Relaxed structures: P63/mmc Ru2B3(10-11) on Fm-3m LaSe(100)

3 cells of Ru2B3(10-11) on 6 of LaSe(100), with [1-210] along [011]; the film is strained by −0.8% and −1.4% in the plane and +0.8% along its normal. The learned potential PET-MAD placed the film on the substrate, for up to three pairs of terminations. DFT then relaxed up to 6 Å on each side of the interface, with the rest of the substrate held and the rest of the film rigid, and the same atoms of each slab alone.

The interface (90 B, 24 La, 60 Ru and 24 Se atoms), relaxed in r2SCAN+rVV10:
198
Lattice="-8.6033 0 0 -4.3016 -12.9049 0 0 0 38.4" pbc="T T F"
Se -8.604 -12.897 7.37
Se -4.303 -12.897 7.37
Se -8.604 -8.595 7.37
Se -4.303 -8.595 7.37
Se -8.604 -4.294 7.37
Se -4.303 -4.294 7.37
La -10.756 -10.746 7.664
La -6.455 -10.746 7.664
La -6.455 -6.444 7.664
La -2.153 -6.444 7.664
La -6.455 -2.143 7.664
La -2.153 -2.143 7.664
La -8.604 -12.902 10.521
La -4.303 -12.902 10.521
La -8.604 -8.601 10.521
La -4.303 -8.601 10.521
La -8.604 -4.299 10.521
La -4.303 -4.299 10.521
Se -10.755 -10.751 10.565
Se -6.454 -10.751 10.565
Se -6.454 -6.449 10.565
Se -2.152 -6.449 10.565
Se -6.454 -2.148 10.565
Se -2.152 -2.148 10.565
La -6.457 -10.786 13.497
Se -8.619 -8.599 13.531
Se -4.292 -8.601 13.527
La -6.454 -6.425 13.486
La -10.756 -10.783 13.55
La -2.156 -6.427 13.606
La -6.458 -2.156 13.601
La -2.155 -2.133 13.599
Se -8.591 -0.023 13.636
Se -4.322 -0.023 13.642
Se -8.617 -4.285 13.739
Se -4.296 -4.282 13.743
Se -6.436 -10.992 16.352
La -8.383 -8.546 16.546
La -4.496 -8.546 16.537
Se -6.454 -6.26 16.454
Se -10.732 -10.656 16.584
Se -2.176 -2.192 16.616
Se -6.459 -2.153 16.702
Se -10.754 -6.487 16.804
La -8.595 -4.293 17.27
La -4.331 -4.318 17.258
La -8.575 -0.203 17.845
La -4.374 -0.156 17.808
Ru -6.411 -9.959 18.633
Ru -9.317 -10.025 18.749
Ru -3.507 -10.02 18.743
Ru -6.412 -7.035 19.017
B -10.721 -11.498 19.224
Ru -9.283 -7.119 19.174
Ru -3.535 -7.107 19.154
B -7.796 -11.329 19.339
B -5.019 -11.316 19.352
B -7.829 -8.649 19.564
B -4.989 -8.643 19.559
B -6.415 -4.949 19.573
B -10.715 -8.671 19.696
B -9.309 -5.074 19.688
B -3.504 -5.063 19.685
B -7.829 -5.917 20.148
B -4.99 -5.914 20.14
B -9.267 -2.265 20.121
B -2.107 -5.944 20.25
B -3.544 -2.276 20.158
B -6.412 -2.301 20.274
B -10.71 -12.572 20.474
B -7.838 -12.486 20.519
B -4.973 -12.475 20.537
Ru -7.853 -3.811 20.645
Ru -4.966 -3.811 20.642
Ru -2.104 -3.813 20.621
Ru -10.712 -10.385 21.134
Ru -7.839 -10.327 21.132
Ru -4.978 -10.321 21.139
Ru -2.099 -1.113 21.139
Ru -7.864 -1.111 21.176
Ru -4.953 -1.112 21.168
B -12.149 -11.91 21.601
B -9.268 -11.911 21.596
B -6.409 -11.905 21.598
Ru -10.711 -7.627 21.633
Ru -7.834 -7.6 21.576
Ru -4.98 -7.596 21.572
B -7.842 -5.487 22.001
B -4.972 -5.485 21.999
B -2.105 -5.491 22.032
B -9.275 -9.118 22.17
B -6.408 -9.098 22.169
B -3.539 -9.117 22.172
B -7.841 -2.766 22.599
B -4.973 -2.766 22.597
B -2.106 -2.756 22.573
B -9.264 -6.41 22.701
B -6.407 -6.412 22.687
B -3.552 -6.409 22.701
Ru -9.274 -4.285 23.136
Ru -6.407 -4.289 23.13
Ru -3.54 -4.285 23.135
B -7.845 -0.046 23.099
B -4.969 -0.046 23.095
B -2.105 -0.046 23.085
Ru -12.147 -10.831 23.54
Ru -9.271 -10.831 23.538
Ru -6.407 -10.826 23.537
Ru -6.406 -1.563 23.683
Ru -3.536 -1.564 23.684
Ru -0.674 -1.564 23.686
B -10.707 -12.351 24.099
B -7.836 -12.352 24.098
B -4.978 -12.352 24.099
Ru -9.267 -8.087 24.079
Ru -6.405 -8.082 24.075
Ru -3.545 -8.086 24.08
B -9.274 -5.963 24.505
B -6.406 -5.963 24.505
B -3.539 -5.963 24.505
B -10.708 -9.614 24.643
B -7.84 -9.614 24.643
B -4.972 -9.614 24.643
B -9.274 -3.241 25.054
B -6.406 -3.241 25.054
B -3.539 -3.241 25.054
B -10.708 -6.892 25.192
B -7.84 -6.892 25.192
B -4.972 -6.892 25.192
Ru -7.84 -4.769 25.61
Ru -4.972 -4.769 25.61
Ru -2.104 -4.769 25.61
B -6.406 -0.518 25.597
B -3.539 -0.518 25.597
B -0.671 -0.518 25.597
Ru -10.707 -11.301 26.002
Ru -7.84 -11.301 26.002
Ru -4.972 -11.301 26.002
Ru -7.84 -2.032 26.163
Ru -4.973 -2.032 26.163
Ru -2.105 -2.032 26.163
B -12.142 -12.826 26.606
B -9.274 -12.826 26.606
B -6.407 -12.826 26.606
Ru -10.708 -8.574 26.551
Ru -7.84 -8.574 26.551
Ru -4.972 -8.574 26.551
B -10.708 -6.458 26.988
B -7.84 -6.458 26.988
B -4.973 -6.458 26.988
B -9.273 -10.094 27.099
B -6.405 -10.094 27.099
B -3.537 -10.094 27.099
B -7.842 -3.719 27.526
B -4.974 -3.719 27.526
B -2.106 -3.719 27.526
B -9.274 -7.383 27.681
B -6.406 -7.383 27.681
B -3.538 -7.383 27.681
Ru -9.275 -5.25 28.074
Ru -6.407 -5.25 28.074
Ru -3.54 -5.25 28.074
B -7.842 -0.953 28.144
B -4.974 -0.953 28.144
B -2.106 -0.953 28.144
Ru -12.14 -11.761 28.498
Ru -9.272 -11.761 28.498
Ru -6.405 -11.761 28.498
Ru -9.274 -2.522 28.599
Ru -6.407 -2.522 28.599
Ru -3.539 -2.522 28.599
Ru -9.273 -9.062 29.062
Ru -6.405 -9.062 29.062
Ru -3.537 -9.062 29.062
B -6.407 -0.366 29.26
B -3.539 -0.366 29.26
B -0.671 -0.366 29.26
B -10.705 -10.599 29.455
B -7.837 -10.599 29.455
B -4.97 -10.599 29.455
B -9.273 -6.969 29.515
B -6.405 -6.969 29.515
B -3.537 -6.969 29.515
B -10.707 -7.812 30.061
B -7.839 -7.812 30.061
B -4.971 -7.812 30.061
B -9.271 -4.151 30.137
B -6.404 -4.151 30.137
B -3.536 -4.151 30.137
Ru -7.84 -5.73 30.399
Ru -4.972 -5.73 30.399
Ru -2.104 -5.73 30.399
B -6.399 -1.45 30.521
B -3.531 -1.45 30.521
B -0.663 -1.45 30.521
Ru -7.839 -2.88 31.02
Ru -4.971 -2.88 31.02
Ru -2.104 -2.88 31.02

The strained slab of P63/mmc Ru2B3(10-11) alone (90 B and 60 Ru atoms), relaxed in r2SCAN+rVV10:
150
Lattice="-8.6033 0 0 -4.3016 -12.9049 0 0 0 25.6" pbc="T T F"
Ru -9.304 -9.971 6.609
Ru -6.436 -9.971 6.609
Ru -3.568 -9.971 6.609
B -10.735 -11.379 7.157
B -7.867 -11.379 7.157
B -5 -11.379 7.157
Ru -9.304 -7.149 7.217
Ru -6.436 -7.149 7.217
Ru -3.568 -7.149 7.217
B -10.738 -8.726 7.588
B -7.871 -8.726 7.588
B -5.003 -8.726 7.588
B -9.304 -5.072 7.576
B -6.436 -5.072 7.576
B -3.568 -5.072 7.576
B -7.87 -5.911 8.135
B -5.002 -5.911 8.135
B -2.134 -5.911 8.135
B -9.304 -2.303 8.166
B -6.436 -2.303 8.166
B -3.569 -2.303 8.166
B -10.738 -12.505 8.438
B -7.87 -12.505 8.438
B -5.002 -12.505 8.438
Ru -7.87 -3.81 8.582
Ru -5.003 -3.81 8.582
Ru -2.135 -3.809 8.582
Ru -10.739 -10.365 9.056
Ru -7.872 -10.365 9.056
Ru -5.004 -10.365 9.056
Ru -7.87 -1.115 9.137
Ru -5.003 -1.115 9.137
Ru -2.135 -1.115 9.137
B -12.172 -11.925 9.524
B -9.304 -11.925 9.524
B -6.436 -11.925 9.524
Ru -10.739 -7.619 9.58
Ru -7.872 -7.619 9.58
Ru -5.004 -7.619 9.58
B -7.872 -5.491 9.968
B -5.004 -5.491 9.968
B -2.136 -5.491 9.968
B -9.306 -9.137 10.119
B -6.438 -9.137 10.119
B -3.57 -9.137 10.119
B -7.872 -2.776 10.542
B -5.004 -2.776 10.542
B -2.137 -2.776 10.542
B -9.305 -6.409 10.663
B -6.438 -6.409 10.663
B -3.57 -6.409 10.663
B -7.871 -0.056 11.041
B -5.003 -0.056 11.041
B -2.135 -0.056 11.041
Ru -9.306 -4.294 11.091
Ru -6.438 -4.294 11.091
Ru -3.57 -4.294 11.091
Ru -12.173 -10.84 11.483
Ru -9.305 -10.84 11.483
Ru -6.437 -10.84 11.483
Ru -6.437 -1.57 11.644
Ru -3.569 -1.57 11.644
Ru -0.702 -1.57 11.644
B -10.739 -12.359 12.049
B -7.871 -12.359 12.049
B -5.003 -12.359 12.049
Ru -9.305 -8.098 12.032
Ru -6.437 -8.098 12.032
Ru -3.569 -8.098 12.032
B -9.305 -5.973 12.459
B -6.437 -5.973 12.459
B -3.569 -5.973 12.459
B -10.739 -9.624 12.597
B -7.871 -9.624 12.597
B -5.003 -9.624 12.597
B -9.305 -3.251 13.008
B -6.437 -3.251 13.008
B -3.569 -3.251 13.008
B -10.739 -6.902 13.146
B -7.871 -6.902 13.146
B -5.003 -6.902 13.146
Ru -7.871 -4.779 13.564
Ru -5.003 -4.779 13.564
Ru -2.135 -4.779 13.564
B -6.437 -0.528 13.551
B -3.569 -0.528 13.551
B -0.702 -0.528 13.551
Ru -10.738 -11.311 13.956
Ru -7.87 -11.311 13.956
Ru -5.002 -11.311 13.956
Ru -7.871 -2.042 14.117
Ru -5.003 -2.042 14.117
Ru -2.135 -2.042 14.117
Ru -10.738 -8.584 14.505
Ru -7.871 -8.584 14.505
Ru -5.003 -8.584 14.505
B -12.173 -12.836 14.56
B -9.305 -12.836 14.56
B -6.437 -12.836 14.56
B -10.739 -6.469 14.942
B -7.871 -6.469 14.942
B -5.003 -6.469 14.942
B -9.304 -10.104 15.053
B -6.436 -10.104 15.053
B -3.568 -10.104 15.053
B -7.872 -3.729 15.48
B -5.005 -3.729 15.48
B -2.137 -3.729 15.48
B -9.305 -7.393 15.635
B -6.437 -7.393 15.635
B -3.569 -7.393 15.635
Ru -9.306 -5.26 16.028
Ru -6.438 -5.26 16.028
Ru -3.57 -5.26 16.028
B -7.872 -0.963 16.098
B -5.004 -0.963 16.098
B -2.137 -0.963 16.098
Ru -12.171 -11.771 16.451
Ru -9.303 -11.771 16.451
Ru -6.435 -11.771 16.451
Ru -9.305 -2.532 16.553
Ru -6.437 -2.532 16.553
Ru -3.57 -2.532 16.553
Ru -9.304 -9.072 17.016
Ru -6.436 -9.072 17.016
Ru -3.568 -9.072 17.016
B -6.437 -0.376 17.214
B -3.57 -0.376 17.214
B -0.702 -0.376 17.214
B -10.736 -10.609 17.409
B -7.868 -10.609 17.409
B -5 -10.609 17.409
B -9.304 -6.979 17.469
B -6.436 -6.979 17.469
B -3.568 -6.979 17.469
B -10.738 -7.822 18.015
B -7.87 -7.822 18.015
B -5.002 -7.822 18.015
B -9.302 -4.161 18.091
B -6.434 -4.161 18.091
B -3.566 -4.161 18.091
Ru -7.871 -5.74 18.353
Ru -5.003 -5.74 18.353
Ru -2.135 -5.74 18.353
B -6.43 -1.46 18.475
B -3.562 -1.46 18.475
B -0.694 -1.46 18.475
Ru -7.87 -2.89 18.974
Ru -5.002 -2.89 18.974
Ru -2.134 -2.89 18.974

The interface (90 B, 24 La, 60 Ru and 24 Se atoms), relaxed in r2SCAN+rVV10:
198
Lattice="-8.6033 0 0 -4.3016 -12.9049 0 0 0 38.4" pbc="T T F"
Se -8.604 -12.897 7.567
Se -4.303 -12.897 7.567
Se -8.604 -8.595 7.567
Se -4.303 -8.595 7.567
Se -8.604 -4.294 7.567
Se -4.303 -4.294 7.567
La -10.756 -10.746 7.861
La -6.455 -10.746 7.861
La -6.455 -6.444 7.861
La -2.153 -6.444 7.861
La -6.455 -2.143 7.861
La -2.153 -2.143 7.861
La -8.604 -12.902 10.717
La -4.303 -12.902 10.717
La -8.604 -8.601 10.717
La -4.303 -8.601 10.717
La -8.604 -4.299 10.717
La -4.303 -4.299 10.717
Se -10.755 -10.751 10.762
Se -6.454 -10.751 10.762
Se -6.454 -6.449 10.762
Se -2.152 -6.449 10.762
Se -6.454 -2.148 10.762
Se -2.152 -2.148 10.762
La -10.753 -10.747 13.738
La -6.445 -10.744 13.736
La -6.445 -6.433 13.792
La -2.151 -6.43 13.794
Se -8.599 -4.313 13.804
Se -4.297 -4.312 13.812
La -6.444 -2.189 13.763
La -2.149 -2.187 13.757
Se -8.602 -8.586 13.909
Se -4.295 -8.582 13.886
Se -8.598 -0.016 13.862
Se -4.297 -0.013 13.89
Se -10.787 -10.692 16.645
Se -6.403 -10.679 16.639
Se -6.454 -2.325 16.708
Se -2.078 -2.327 16.699
Se -6.454 -6.393 16.77
Se -2.14 -6.374 16.782
La -8.581 -0.126 17.169
La -8.609 -8.572 17.344
La -4.26 -0.21 17.254
La -4.295 -8.457 17.455
La -8.578 -4.337 17.971
La -4.262 -4.177 18.052
B -11.333 -11.268 19.448
B -5.605 -11.273 19.493
B -8.482 -1.877 19.538
B -3.218 -1.857 19.471
B -5.119 -1.849 19.489
B -8.469 -11.242 19.566
Ru -12.768 -12.671 19.936
Ru -9.887 -12.656 19.913
Ru -7.059 -12.662 19.902
B -11.314 -8.416 19.874
B -5.622 -8.399 19.91
B -8.462 -8.363 20.011
Ru -5.587 -6.324 20.242
Ru -2.736 -6.327 20.212
Ru -8.469 -6.315 20.319
Ru -9.907 -9.911 20.401
Ru -7.027 -9.91 20.403
Ru -4.163 -9.931 20.381
B -4.157 -7.798 20.726
B -9.921 -7.79 20.78
B -7.015 -7.787 20.797
Ru -8.466 -3.51 20.846
Ru -5.573 -3.523 20.801
Ru -2.755 -3.521 20.778
B -9.926 -5.071 21.224
B -7.012 -5.074 21.239
B -4.155 -5.078 21.188
B -5.611 -1.436 21.186
B -2.719 -1.436 21.177
B -8.462 -1.429 21.25
B -9.9 -11.593 21.786
B -7.032 -11.59 21.782
B -4.16 -11.607 21.804
B -7.011 -2.341 21.896
B -4.161 -2.348 21.91
B -1.318 -2.344 21.889
B -9.902 -8.852 22.302
B -7.028 -8.853 22.308
B -4.16 -8.853 22.274
Ru -7.026 -0.225 22.35
Ru -4.163 -0.224 22.339
Ru -1.301 -0.226 22.342
Ru -9.915 -6.738 22.733
Ru -7.017 -6.737 22.74
Ru -4.159 -6.738 22.704
Ru -11.332 -10.384 22.876
Ru -8.464 -10.385 22.878
Ru -5.594 -10.384 22.872
B -11.339 -8.256 23.286
B -8.466 -8.251 23.288
B -5.585 -8.255 23.285
Ru -9.901 -4.021 23.278
Ru -7.03 -4.022 23.282
Ru -4.161 -4.018 23.278
B -7.029 -1.905 23.695
B -4.162 -1.9 23.697
B -1.296 -1.904 23.691
B -8.468 -5.551 23.817
B -5.584 -5.54 23.82
B -2.738 -5.539 23.82
B -11.332 -12.068 24.244
B -8.463 -12.069 24.238
B -5.596 -12.066 24.241
B -8.465 -2.822 24.374
B -5.595 -2.823 24.377
B -2.728 -2.823 24.377
B -11.331 -9.346 24.781
B -8.463 -9.346 24.781
B -5.596 -9.346 24.781
Ru -8.463 -0.692 24.794
Ru -5.595 -0.692 24.794
Ru -2.727 -0.692 24.794
Ru -8.463 -7.225 25.209
Ru -5.595 -7.225 25.209
Ru -2.728 -7.225 25.209
Ru -9.897 -10.865 25.345
Ru -7.029 -10.865 25.345
Ru -4.162 -10.865 25.345
B -9.897 -8.744 25.774
B -7.029 -8.744 25.774
B -4.162 -8.744 25.774
Ru -8.463 -4.493 25.76
Ru -5.595 -4.493 25.76
Ru -2.727 -4.493 25.76
B -8.463 -2.356 26.174
B -5.595 -2.356 26.174
B -2.728 -2.356 26.174
B -9.895 -6.028 26.307
B -7.028 -6.028 26.307
B -4.16 -6.028 26.307
B -12.765 -12.55 26.735
B -9.898 -12.55 26.735
B -7.03 -12.55 26.735
B -7.029 -3.278 26.85
B -4.161 -3.278 26.85
B -1.294 -3.278 26.85
B -9.898 -9.82 27.277
B -7.03 -9.82 27.277
B -4.162 -9.82 27.277
Ru -7.03 -1.161 27.273
Ru -4.162 -1.161 27.273
Ru -1.294 -1.161 27.273
Ru -9.896 -7.703 27.686
Ru -7.028 -7.703 27.686
Ru -4.16 -7.703 27.686
Ru -11.332 -11.344 27.833
Ru -8.464 -11.344 27.833
Ru -5.597 -11.344 27.833
Ru -9.896 -4.981 28.192
Ru -7.028 -4.981 28.192
Ru -4.16 -4.981 28.192
B -11.331 -9.215 28.276
B -8.463 -9.215 28.276
B -5.596 -9.215 28.276
B -7.026 -2.84 28.633
B -4.159 -2.84 28.633
B -1.291 -2.84 28.633
B -8.461 -6.486 28.826
B -5.593 -6.486 28.826
B -2.725 -6.486 28.826
B -8.46 -3.796 29.262
B -5.593 -3.796 29.262
B -2.725 -3.796 29.262
B -7.026 -0.197 29.37
B -4.159 -0.197 29.37
B -1.291 -0.197 29.37
B -11.329 -10.286 29.833
B -8.461 -10.286 29.833
B -5.594 -10.286 29.833
Ru -8.46 -1.743 29.764
Ru -5.592 -1.743 29.764
Ru -2.724 -1.743 29.764
Ru -9.896 -11.779 30.184
Ru -7.029 -11.779 30.184
Ru -4.161 -11.779 30.184
Ru -8.461 -8.172 30.188
Ru -5.593 -8.172 30.188
Ru -2.725 -8.172 30.188
B -9.896 -9.683 30.623
B -7.028 -9.683 30.623
B -4.161 -9.683 30.623
Ru -8.463 -5.393 30.655
Ru -5.595 -5.393 30.655
Ru -2.727 -5.393 30.655
B -8.458 -3.342 30.979
B -5.59 -3.342 30.979
B -2.722 -3.342 30.979
B -9.894 -6.78 31.075
B -7.026 -6.78 31.075
B -4.159 -6.78 31.075

The strained slab of P63/mmc Ru2B3(10-11) alone (90 B and 60 Ru atoms), relaxed in r2SCAN+rVV10:
150
Lattice="-8.6033 0 0 -4.3016 -12.9049 0 0 0 25.6" pbc="T T F"
B -11.369 -11.283 7.003
B -5.633 -11.434 7.085
B -8.479 -11.279 7.079
B -8.431 -1.945 7.133
B -4.99 -1.63 7.073
B -3.439 -2.278 7.253
Ru -12.756 -12.756 7.417
Ru -7.144 -12.791 7.413
Ru -9.914 -12.641 7.419
B -11.3 -8.415 7.474
B -8.436 -8.434 7.472
B -5.558 -8.443 7.461
Ru -7.003 -9.995 7.918
Ru -4.157 -9.982 7.908
Ru -9.898 -9.935 7.934
Ru -8.395 -6.367 7.89
Ru -5.545 -6.374 7.889
Ru -2.683 -6.367 7.923
B -6.985 -7.87 8.287
B -4.125 -7.861 8.299
B -9.855 -7.834 8.307
Ru -5.455 -3.489 8.296
Ru -8.404 -3.53 8.359
Ru -2.668 -3.628 8.471
B -6.932 -5.05 8.749
B -9.797 -5.131 8.816
B -8.417 -1.451 8.822
B -2.679 -1.498 8.785
B -5.574 -1.414 8.761
B -4.14 -5.104 8.855
B -7.002 -11.7 9.252
B -4.136 -11.681 9.267
B -9.858 -11.644 9.302
B -6.947 -2.397 9.414
B -4.117 -2.39 9.501
B -1.241 -2.411 9.469
B -9.858 -8.925 9.843
B -6.986 -8.932 9.831
B -4.122 -8.932 9.833
Ru -6.989 -0.274 9.897
Ru -4.124 -0.276 9.915
Ru -1.267 -0.29 9.888
Ru -9.842 -6.81 10.299
Ru -6.975 -6.81 10.275
Ru -4.12 -6.813 10.297
Ru -11.297 -10.452 10.418
Ru -5.557 -10.458 10.405
Ru -8.419 -10.447 10.412
B -11.288 -8.332 10.837
B -8.413 -8.327 10.837
B -5.554 -8.335 10.835
Ru -6.955 -4.073 10.81
Ru -9.832 -4.088 10.854
Ru -4.113 -4.082 10.858
B -6.975 -1.96 11.237
B -4.113 -1.961 11.27
B -1.241 -1.969 11.256
B -8.393 -5.599 11.374
B -5.551 -5.605 11.379
B -2.674 -5.61 11.381
B -11.285 -12.123 11.794
B -8.417 -12.119 11.793
B -5.549 -12.127 11.786
B -8.399 -2.883 11.927
B -5.549 -2.88 11.938
B -2.672 -2.878 11.938
B -11.282 -9.406 12.332
B -8.414 -9.406 12.332
B -5.547 -9.406 12.332
Ru -8.414 -0.752 12.345
Ru -5.546 -0.752 12.345
Ru -2.678 -0.752 12.345
Ru -8.414 -7.285 12.761
Ru -5.546 -7.285 12.761
Ru -2.679 -7.285 12.761
Ru -9.848 -10.926 12.896
Ru -6.98 -10.926 12.896
Ru -4.112 -10.926 12.896
B -9.848 -8.805 13.325
B -6.98 -8.805 13.325
B -4.113 -8.805 13.325
Ru -8.414 -4.553 13.311
Ru -5.546 -4.553 13.311
Ru -2.678 -4.553 13.311
B -8.414 -2.417 13.725
B -5.546 -2.417 13.725
B -2.679 -2.417 13.725
B -9.846 -6.088 13.858
B -6.979 -6.088 13.858
B -4.111 -6.088 13.858
B -12.716 -12.61 14.286
B -9.849 -12.61 14.286
B -6.981 -12.61 14.286
B -6.98 -3.339 14.401
B -4.112 -3.339 14.401
B -1.245 -3.339 14.401
B -9.849 -9.881 14.828
B -6.981 -9.881 14.828
B -4.113 -9.881 14.828
Ru -6.981 -1.221 14.824
Ru -4.113 -1.221 14.824
Ru -1.245 -1.221 14.824
Ru -9.847 -7.763 15.237
Ru -6.979 -7.763 15.237
Ru -4.111 -7.763 15.237
Ru -11.283 -11.404 15.384
Ru -8.415 -11.404 15.384
Ru -5.548 -11.404 15.384
Ru -9.847 -5.042 15.743
Ru -6.979 -5.042 15.743
Ru -4.111 -5.042 15.743
B -11.282 -9.275 15.827
B -8.415 -9.275 15.827
B -5.547 -9.275 15.827
B -6.977 -2.901 16.184
B -4.11 -2.901 16.184
B -1.242 -2.901 16.184
B -8.412 -6.547 16.377
B -5.544 -6.547 16.377
B -2.676 -6.547 16.377
B -8.411 -3.857 16.813
B -5.543 -3.857 16.813
B -2.676 -3.857 16.813
B -6.977 -0.257 16.922
B -4.11 -0.257 16.922
B -1.242 -0.257 16.922
Ru -8.411 -1.803 17.316
Ru -5.543 -1.803 17.316
Ru -2.675 -1.803 17.316
B -11.28 -10.346 17.385
B -8.412 -10.346 17.385
B -5.545 -10.346 17.385
Ru -9.847 -11.839 17.735
Ru -6.98 -11.839 17.735
Ru -4.112 -11.839 17.735
Ru -11.28 -8.232 17.739
Ru -8.412 -8.232 17.739
Ru -5.544 -8.232 17.739
B -9.847 -9.744 18.174
B -6.979 -9.744 18.174
B -4.112 -9.744 18.174
Ru -8.414 -5.453 18.207
Ru -5.546 -5.453 18.207
Ru -2.678 -5.453 18.207
B -8.409 -3.403 18.531
B -5.541 -3.403 18.531
B -2.673 -3.403 18.531
B -9.845 -6.84 18.626
B -6.977 -6.84 18.626
B -4.109 -6.84 18.626
